Relaxed structures: F-43m ZnTe(110) on Fm-3m Na2Se(110)

4 cells of ZnTe(110) on 3 of Na2Se(110), with [1-10] along [1-1-2]; the film is strained by −4.1% and −4.1% in the plane and +3.4% along its normal. The learned potential PET-MAD placed the film on the substrate, for up to three pairs of terminations. DFT then relaxed up to 6 Å on each side of the interface, with the rest of the substrate held and the rest of the film rigid, and the same atoms of each slab alone.

The interface (48 Na, 24 Se, 36 Te and 36 Zn atoms), relaxed in r2SCAN+rVV10:
144
Lattice="4.7628 6.7356 0 -9.5255 6.7356 0 0 0 50.4" pbc="T T F"
Na 0.004 1.824 6.539
Se -2.377 3.365 6.546
Na -4.758 4.904 6.546
Na 0.005 4.904 6.546
Na -4.758 8.56 6.539
Na 0.004 8.56 6.539
Se -7.139 10.101 6.546
Se -2.377 10.101 6.546
Na -4.758 11.64 6.546
Se -0.001 0.001 8.785
Se -4.764 6.736 8.785
Se -0.001 6.736 8.785
Na -2.382 1.697 8.874
Na -2.384 5.037 8.871
Na 2.379 5.037 8.871
Na -7.144 8.433 8.874
Na -2.382 8.433 8.874
Na -2.384 11.772 8.871
Na 0 1.684 11.236
Se -2.381 3.368 11.236
Se 2.381 3.368 11.236
Na -4.763 5.052 11.236
Na 0 5.052 11.236
Na -4.763 8.419 11.236
Na 0 8.419 11.236
Se -2.381 10.103 11.236
Na -4.763 11.787 11.236
Se 0 0 13.617
Na -2.381 1.684 13.617
Na -7.144 5.052 13.617
Na -2.381 5.052 13.617
Na 2.381 5.052 13.617
Se -4.763 6.736 13.617
Se 0 6.736 13.617
Na -7.144 8.419 13.617
Na -2.381 8.419 13.617
Na 0 1.684 15.999
Se -2.381 3.368 15.999
Se 2.381 3.368 15.999
Na -4.763 5.052 15.999
Na 0 5.052 15.999
Na -4.763 8.419 15.999
Na 0 8.419 15.999
Se -2.381 10.103 15.999
Na -4.763 11.787 15.999
Se 0 0 18.38
Na -2.381 1.684 18.38
Na -7.144 5.052 18.38
Na -2.381 5.052 18.38
Na 2.381 5.052 18.38
Se -4.763 6.736 18.38
Se 0 6.736 18.38
Na -7.144 8.419 18.38
Na -2.381 8.419 18.38
Na 0.011 4.928 20.541
Na -0.041 8.557 20.517
Se -2.378 3.354 20.725
Na -4.707 5.043 20.79
Na -4.674 8.421 20.808
Se -2.413 10.244 20.849
Na -4.844 11.786 20.824
Na -0.043 1.673 20.869
Se -7.119 9.975 20.926
Se -0.053 6.754 22.521
Na 2.155 5.141 23.141
Se -4.426 6.628 23.133
Na -2.167 8.395 23.115
Na 2.086 8.416 23.053
Na -2.076 5.01 23.155
Se 4.564 6.793 23.346
Na -7.008 8.238 23.356
Na -2.578 11.807 23.353
Zn -4.127 7.193 25.539
Te -4.067 9.84 25.53
Zn 3.662 7.24 25.606
Te -1.514 3.14 25.66
Te 1.046 6.626 25.84
Te -6.569 6.562 26.026
Zn 0.642 4.23 26.427
Zn -1.918 10.814 26.502
Te -2.715 6.5 27.801
Zn -2.584 3.918 27.939
Te 4.408 6.464 28.038
Zn -0.208 7.181 28.032
Zn -4.943 10.618 27.956
Te -0.272 9.78 28.117
Te 2.118 3.084 28.163
Zn -7.471 7.246 28.32
Te -1.524 3.111 30.221
Zn -3.71 7.222 30.162
Te -3.876 9.812 30.226
Zn 0.933 3.898 30.327
Te 0.848 6.458 30.294
Zn 3.295 7.258 30.276
Zn -1.429 10.599 30.305
Te -6.173 6.431 30.363
Te 2.075 3.086 32.491
Zn -2.618 3.878 32.491
Te -2.687 6.453 32.491
Te 4.457 6.453 32.491
Zn -7.38 7.246 32.491
Zn -0.236 7.246 32.491
Te -0.306 9.821 32.491
Zn -4.999 10.614 32.491
Te -1.497 3.086 34.716
Zn 0.954 3.878 34.716
Te -6.26 6.453 34.716
Te 0.885 6.453 34.716
Zn -3.809 7.246 34.716
Zn 3.336 7.246 34.716
Te -3.878 9.821 34.716
Zn -1.427 10.614 34.716
Te 2.075 3.086 36.941
Zn -2.618 3.878 36.941
Te -2.687 6.453 36.941
Te 4.457 6.453 36.941
Zn -7.38 7.246 36.941
Zn -0.236 7.246 36.941
Te -0.306 9.821 36.941
Zn -4.999 10.614 36.941
Zn 0.935 3.892 39.121
Zn -3.827 7.26 39.121
Zn 3.317 7.26 39.121
Zn -1.446 10.628 39.121
Te -1.523 3.104 39.198
Te -6.285 6.472 39.198
Te 0.859 6.472 39.198
Te -3.904 9.84 39.198
Te 2.077 3.09 41.326
Te -2.686 6.458 41.326
Te 4.458 6.458 41.326
Te -0.304 9.826 41.326
Zn -2.594 3.867 41.503
Zn -7.357 7.235 41.503
Zn -0.213 7.235 41.503
Zn -4.976 10.602 41.503
Zn 0.546 4.176 43.063
Zn -4.217 7.544 43.063
Zn 2.927 7.544 43.063
Zn -1.836 10.912 43.063
Te -1.663 3.213 43.861
Te -6.426 6.58 43.861
Te 0.719 6.58 43.861
Te -4.044 9.948 43.861

The strained slab of F-43m ZnTe(110) alone (36 Te and 36 Zn atoms), relaxed in r2SCAN+rVV10:
72
Lattice="4.7628 6.7356 0 -9.5255 6.7356 0 0 0 32" pbc="T T F"
Te -1.657 3.21 6.856
Te -6.421 6.577 6.856
Te 0.725 6.577 6.857
Te -4.038 9.944 6.856
Zn 0.551 4.173 7.653
Zn -4.212 7.539 7.653
Zn 2.933 7.541 7.652
Zn -1.83 10.907 7.653
Zn -2.591 3.865 9.213
Zn -7.354 7.233 9.214
Zn -0.21 7.232 9.213
Zn -4.973 10.6 9.214
Te 2.08 3.088 9.39
Te -2.683 6.454 9.389
Te 4.462 6.455 9.39
Te -0.3 9.823 9.39
Te -1.521 3.103 11.52
Te -6.284 6.47 11.52
Te 0.861 6.471 11.52
Te -3.902 9.84 11.521
Zn 0.937 3.891 11.592
Zn -3.825 7.259 11.592
Zn 3.319 7.259 11.592
Zn -1.444 10.626 11.592
Te 2.075 3.086 13.774
Zn -2.618 3.878 13.774
Te -2.687 6.453 13.774
Te 4.457 6.453 13.774
Zn -7.38 7.246 13.774
Zn -0.236 7.246 13.774
Te -0.306 9.821 13.774
Zn -4.999 10.614 13.774
Te -1.497 3.086 15.998
Zn 0.954 3.878 15.998
Te -6.26 6.453 15.998
Te 0.885 6.453 15.998
Zn -3.809 7.246 15.998
Zn 3.336 7.246 15.998
Te -3.878 9.821 15.998
Zn -1.427 10.614 15.998
Te 2.075 3.086 18.223
Zn -2.618 3.878 18.223
Te -2.687 6.453 18.223
Te 4.457 6.453 18.223
Zn -7.38 7.246 18.223
Zn -0.236 7.246 18.223
Te -0.306 9.821 18.223
Zn -4.999 10.614 18.223
Zn 0.935 3.892 20.404
Zn -3.827 7.26 20.404
Zn 3.317 7.26 20.404
Zn -1.446 10.628 20.404
Te -1.523 3.104 20.48
Te -6.285 6.472 20.48
Te 0.859 6.472 20.48
Te -3.904 9.84 20.48
Te 2.077 3.09 22.609
Te -2.686 6.458 22.609
Te 4.458 6.458 22.609
Te -0.304 9.826 22.609
Zn -2.594 3.867 22.785
Zn -7.357 7.235 22.785
Zn -0.213 7.235 22.785
Zn -4.976 10.602 22.785
Zn 0.546 4.176 24.345
Zn -4.217 7.544 24.345
Zn 2.927 7.544 24.345
Zn -1.836 10.912 24.345
Te -1.663 3.213 25.144
Te -6.426 6.58 25.144
Te 0.719 6.58 25.144
Te -4.044 9.948 25.144
